Relaxed surfaces of LaMgNi2 (Pnma)

Miller indices refer to the conventional cell with roughly a = 7.7 Å, b = 4.1 Å, c = 10.0 Å. A slab's termination, or an adsorbate's site, needn't be the most stable one. Unless it was free, the lattice is the bulk crystal's, which may come from another functional.

A (102) slab with H added as an adsorbate (HLa24Mg24Ni48), relaxed in r2SCAN with the first 48 atoms held:
97
Lattice="8.0807 0 0 0 18.3937 0 0 0 27.5269" pbc="T T F"
La 3.03 18.299 6.832
La 7.071 18.299 6.832
La 3.03 4.238 7.06
La 7.071 4.238 7.06
Mg 3.03 14.695 7.111
Mg 7.071 14.695 7.111
Mg 3.03 9.908 7.359
Mg 7.071 9.908 7.359
Ni 1.01 1.916 7.674
Ni 5.05 1.916 7.674
Ni 1.01 16.43 7.868
Ni 5.05 16.43 7.868
Ni 3.03 7.066 8.058
Ni 7.071 7.066 8.058
Ni 1.01 5.926 8.345
Ni 5.05 5.926 8.345
Ni 3.03 12.344 8.395
Ni 7.071 12.344 8.395
Ni 1.01 11.206 8.539
Ni 5.05 11.206 8.539
Ni 3.03 2.087 8.877
Ni 7.071 2.087 8.877
Mg 1.01 8.506 8.992
Mg 5.05 8.506 8.992
Ni 3.03 16.526 9.008
Ni 7.071 16.526 9.008
Mg 1.01 3.697 9.646
Mg 5.05 3.697 9.646
La 1.01 14.107 9.824
La 5.05 14.107 9.824
La 1.01 0.22 10.171
La 5.05 0.22 10.171
La 3.03 6.254 10.753
La 7.071 6.254 10.753
La 3.03 10.77 10.769
La 7.071 10.77 10.769
Mg 3.03 2.726 11.524
Mg 7.071 2.726 11.524
Ni 1.01 8.404 11.668
Ni 5.05 8.404 11.668
Mg 3.03 16.322 11.669
Mg 7.071 16.322 11.669
Ni 3.03 13.684 12.1
Ni 7.071 13.684 12.1
Ni 1.01 4.358 12.268
Ni 5.05 4.358 12.268
Ni 1.01 12.607 12.414
Ni 5.05 12.607 12.414
Ni 3.03 0.367 12.612
Ni 7.071 0.365 12.613
Ni 3.03 8.608 12.766
Ni 7.07 8.613 12.754
Ni 1.01 17.682 12.924
Ni 5.05 17.682 12.925
Ni 3.03 4.571 13.353
Ni 7.071 4.573 13.351
Mg 1.015 15.044 13.358
Mg 5.046 15.044 13.357
Mg 1.012 10.239 13.501
Mg 5.047 10.24 13.501
La 1.013 2.207 14.258
La 5.047 2.207 14.257
La 1.01 6.726 14.271
La 5.05 6.726 14.272
La 3.03 12.73 14.845
La 7.071 12.756 14.838
La 3.031 17.267 15.201
La 7.073 17.27 15.2
Mg 3.028 9.289 15.398
Mg 7.068 9.278 15.386
Mg 3.031 4.483 16.035
Mg 7.069 4.461 16.025
Ni 1.022 14.832 16.022
Ni 5.044 14.835 16.019
Ni 1.036 10.892 16.148
Ni 5.019 10.895 16.149
Ni 3.03 1.775 16.484
Ni 7.07 1.776 16.491
Ni 1.01 0.634 16.634
Ni 5.05 0.636 16.631
Ni 7.07 7.022 16.647
Ni 3.028 7.062 16.706
Ni 1.006 5.932 16.954
Ni 5.052 5.934 16.954
Ni 7.073 14.943 17.123
Ni 3.034 14.928 17.158
Ni 7.069 11.082 17.323
Ni 3.033 10.939 17.56
Mg 1.012 3.076 17.661
Mg 5.047 3.076 17.662
Mg 1.014 16.661 17.911
Mg 5.051 16.666 17.908
La 1.025 8.8 17.994
La 5.026 8.806 17.994
La 1.037 13.023 18.174
La 5.04 13.029 18.173
H 3.015 10.296 19

A (102) slab with H added as an adsorbate (HLa24Mg24Ni48), relaxed in r2SCAN with the first 48 atoms held:
97
Lattice="8.0807 0 0 0 18.3937 0 0 0 27.5269" pbc="T T F"
La 3.03 18.299 6.832
La 7.071 18.299 6.832
La 3.03 4.238 7.06
La 7.071 4.238 7.06
Mg 3.03 14.695 7.111
Mg 7.071 14.695 7.111
Mg 3.03 9.908 7.359
Mg 7.071 9.908 7.359
Ni 1.01 1.916 7.674
Ni 5.05 1.916 7.674
Ni 1.01 16.43 7.868
Ni 5.05 16.43 7.868
Ni 3.03 7.066 8.058
Ni 7.071 7.066 8.058
Ni 1.01 5.926 8.345
Ni 5.05 5.926 8.345
Ni 3.03 12.344 8.395
Ni 7.071 12.344 8.395
Ni 1.01 11.206 8.539
Ni 5.05 11.206 8.539
Ni 3.03 2.087 8.877
Ni 7.071 2.087 8.877
Mg 1.01 8.506 8.992
Mg 5.05 8.506 8.992
Ni 3.03 16.526 9.008
Ni 7.071 16.526 9.008
Mg 1.01 3.697 9.646
Mg 5.05 3.697 9.646
La 1.01 14.107 9.824
La 5.05 14.107 9.824
La 1.01 0.22 10.171
La 5.05 0.22 10.171
La 3.03 6.254 10.753
La 7.071 6.254 10.753
La 3.03 10.77 10.769
La 7.071 10.77 10.769
Mg 3.03 2.726 11.524
Mg 7.071 2.726 11.524
Ni 1.01 8.404 11.668
Ni 5.05 8.404 11.668
Mg 3.03 16.322 11.669
Mg 7.071 16.322 11.669
Ni 3.03 13.684 12.1
Ni 7.071 13.684 12.1
Ni 1.01 4.358 12.268
Ni 5.05 4.358 12.268
Ni 1.01 12.607 12.414
Ni 5.05 12.607 12.414
Ni 3.03 0.367 12.614
Ni 7.071 0.365 12.608
Ni 3.03 8.619 12.748
Ni 7.071 8.606 12.757
Ni 1.01 17.675 12.926
Ni 5.051 17.675 12.926
Ni 3.03 4.573 13.351
Ni 7.071 4.569 13.355
Mg 1.004 15.039 13.359
Mg 5.056 15.039 13.359
Mg 0.999 10.243 13.503
Mg 5.062 10.243 13.503
La 1.009 2.205 14.252
La 5.051 2.205 14.252
La 1.008 6.715 14.265
La 5.053 6.715 14.265
La 3.03 12.721 14.836
La 7.071 12.757 14.871
La 3.03 17.265 15.182
La 7.071 17.265 15.207
Mg 3.03 9.261 15.363
Mg 7.071 9.268 15.383
Mg 3.03 4.467 16.028
Mg 7.071 4.467 16.031
Ni 0.929 14.869 16.041
Ni 5.131 14.869 16.041
Ni 1.021 10.873 16.148
Ni 5.039 10.873 16.148
Ni 3.03 1.783 16.485
Ni 7.071 1.779 16.497
Ni 1.015 0.648 16.619
Ni 5.046 0.648 16.619
Ni 3.03 7.047 16.676
Ni 7.071 7.044 16.682
Ni 1.01 5.898 16.958
Ni 5.05 5.898 16.958
Ni 3.03 14.983 17.059
Ni 7.071 11.076 17.304
Ni 3.03 10.987 17.36
Ni 7.071 14.95 17.419
Mg 1.01 3.074 17.668
Mg 5.05 3.074 17.668
Mg 1.085 16.713 17.907
Mg 4.975 16.713 17.907
La 1.021 8.716 17.959
La 5.039 8.716 17.959
La 1.01 13.104 18.191
La 5.051 13.104 18.191
H 7.071 14.503 18.934

A (102) slab with S added as an adsorbate (La24Mg24Ni48S), relaxed in r2SCAN with the first 48 atoms held:
97
Lattice="8.0807 0 0 0 18.3937 0 0 0 27.5269" pbc="T T F"
La 3.03 18.299 6.832
La 7.071 18.299 6.832
La 3.03 4.238 7.06
La 7.071 4.238 7.06
Mg 3.03 14.695 7.111
Mg 7.071 14.695 7.111
Mg 3.03 9.908 7.359
Mg 7.071 9.908 7.359
Ni 1.01 1.916 7.674
Ni 5.05 1.916 7.674
Ni 1.01 16.43 7.868
Ni 5.05 16.43 7.868
Ni 3.03 7.066 8.058
Ni 7.071 7.066 8.058
Ni 1.01 5.926 8.345
Ni 5.05 5.926 8.345
Ni 3.03 12.344 8.395
Ni 7.071 12.344 8.395
Ni 1.01 11.206 8.539
Ni 5.05 11.206 8.539
Ni 3.03 2.087 8.877
Ni 7.071 2.087 8.877
Mg 1.01 8.506 8.992
Mg 5.05 8.506 8.992
Ni 3.03 16.526 9.008
Ni 7.071 16.526 9.008
Mg 1.01 3.697 9.646
Mg 5.05 3.697 9.646
La 1.01 14.107 9.824
La 5.05 14.107 9.824
La 1.01 0.22 10.171
La 5.05 0.22 10.171
La 3.03 6.254 10.753
La 7.071 6.254 10.753
La 3.03 10.77 10.769
La 7.071 10.77 10.769
Mg 3.03 2.726 11.524
Mg 7.071 2.726 11.524
Ni 1.01 8.404 11.668
Ni 5.05 8.404 11.668
Mg 3.03 16.322 11.669
Mg 7.071 16.322 11.669
Ni 3.03 13.684 12.1
Ni 7.071 13.684 12.1
Ni 1.01 4.358 12.268
Ni 5.05 4.358 12.268
Ni 1.01 12.607 12.414
Ni 5.05 12.607 12.414
Ni 3.03 0.364 12.624
Ni 7.071 0.366 12.615
Ni 3.03 8.579 12.76
Ni 7.071 8.593 12.763
Ni 1.01 17.686 12.927
Ni 5.05 17.686 12.927
Ni 3.03 4.567 13.365
Ni 7.071 4.567 13.364
Mg 1.016 15.051 13.361
Mg 5.045 15.051 13.361
Mg 1.026 10.233 13.48
Mg 5.034 10.233 13.48
La 1.008 2.206 14.268
La 5.052 2.206 14.268
La 1.011 6.705 14.285
La 5.05 6.705 14.285
La 7.071 12.76 14.803
La 3.03 12.764 14.857
La 3.03 17.255 15.225
La 7.071 17.254 15.204
Mg 3.03 9.237 15.392
Mg 7.071 9.268 15.355
Ni 1.002 14.825 16.034
Ni 5.058 14.825 16.034
Mg 3.03 4.472 16.052
Mg 7.071 4.497 16.06
Ni 1.047 10.899 16.054
Ni 5.014 10.899 16.054
Ni 3.03 1.771 16.498
Ni 7.071 1.77 16.494
Ni 1.008 0.623 16.646
Ni 5.053 0.623 16.646
Ni 3.03 7.031 16.697
Ni 7.071 7.098 16.756
Ni 1.008 5.976 16.972
Ni 5.053 5.976 16.972
Ni 3.03 14.959 17.121
Ni 7.071 11.041 17.224
Ni 7.071 14.873 17.178
Ni 3.03 11.044 17.328
Mg 1.005 3.064 17.674
Mg 5.055 3.064 17.674
Mg 0.977 16.633 17.922
Mg 5.083 16.633 17.922
La 0.956 8.903 18.068
La 5.104 8.903 18.068
La 0.948 12.957 18.271
La 5.113 12.957 18.271
S 7.071 10.86 19.442

A (102) slab with S added as an adsorbate (La24Mg24Ni48S), relaxed in r2SCAN with the first 48 atoms held:
97
Lattice="8.0807 0 0 0 18.3937 0 0 0 27.5269" pbc="T T F"
La 3.03 18.299 6.832
La 7.071 18.299 6.832
La 3.03 4.238 7.06
La 7.071 4.238 7.06
Mg 3.03 14.695 7.111
Mg 7.071 14.695 7.111
Mg 3.03 9.908 7.359
Mg 7.071 9.908 7.359
Ni 1.01 1.916 7.674
Ni 5.05 1.916 7.674
Ni 1.01 16.43 7.868
Ni 5.05 16.43 7.868
Ni 3.03 7.066 8.058
Ni 7.071 7.066 8.058
Ni 1.01 5.926 8.345
Ni 5.05 5.926 8.345
Ni 3.03 12.344 8.395
Ni 7.071 12.344 8.395
Ni 1.01 11.206 8.539
Ni 5.05 11.206 8.539
Ni 3.03 2.087 8.877
Ni 7.071 2.087 8.877
Mg 1.01 8.506 8.992
Mg 5.05 8.506 8.992
Ni 3.03 16.526 9.008
Ni 7.071 16.526 9.008
Mg 1.01 3.697 9.646
Mg 5.05 3.697 9.646
La 1.01 14.107 9.824
La 5.05 14.107 9.824
La 1.01 0.22 10.171
La 5.05 0.22 10.171
La 3.03 6.254 10.753
La 7.071 6.254 10.753
La 3.03 10.77 10.769
La 7.071 10.77 10.769
Mg 3.03 2.726 11.524
Mg 7.071 2.726 11.524
Ni 1.01 8.404 11.668
Ni 5.05 8.404 11.668
Mg 3.03 16.322 11.669
Mg 7.071 16.322 11.669
Ni 3.03 13.684 12.1
Ni 7.071 13.684 12.1
Ni 1.01 4.358 12.268
Ni 5.05 4.358 12.268
Ni 1.01 12.607 12.414
Ni 5.05 12.607 12.414
Ni 3.03 0.364 12.632
Ni 7.071 0.367 12.602
Ni 3.03 8.612 12.754
Ni 7.071 8.612 12.761
Ni 1.015 17.679 12.926
Ni 5.046 17.679 12.926
Mg 1.022 15.042 13.33
Mg 5.039 15.042 13.33
Ni 3.03 4.565 13.357
Ni 7.071 4.563 13.359
Mg 1.008 10.243 13.512
Mg 5.052 10.243 13.513
La 1.015 2.199 14.263
La 5.045 2.199 14.263
La 1.006 6.715 14.272
La 5.054 6.715 14.272
La 7.071 12.763 14.84
La 3.03 12.732 14.859
La 7.071 17.281 15.146
La 3.03 17.247 15.266
Mg 3.03 9.266 15.378
Mg 7.071 9.287 15.395
Ni 1.099 14.85 15.937
Ni 4.963 14.851 15.937
Mg 3.03 4.464 16.039
Mg 7.07 4.46 16.039
Ni 1.021 10.874 16.181
Ni 5.04 10.873 16.181
Ni 3.03 1.766 16.5
Ni 7.07 1.753 16.509
Ni 1.006 0.621 16.648
Ni 5.054 0.621 16.648
Ni 3.03 7.042 16.682
Ni 7.071 7.051 16.684
Ni 7.071 15.007 16.933
Ni 1.007 5.901 16.964
Ni 5.053 5.902 16.963
Ni 3.031 14.973 17.219
Ni 7.071 11.161 17.31
Ni 3.03 11.007 17.374
Mg 1.009 3.057 17.679
Mg 5.052 3.057 17.679
La 1.022 8.732 17.964
La 5.039 8.732 17.964
Mg 0.972 16.655 17.987
Mg 5.09 16.655 17.987
La 0.993 13.192 18.229
La 5.069 13.192 18.229
S 7.071 15.313 19.148
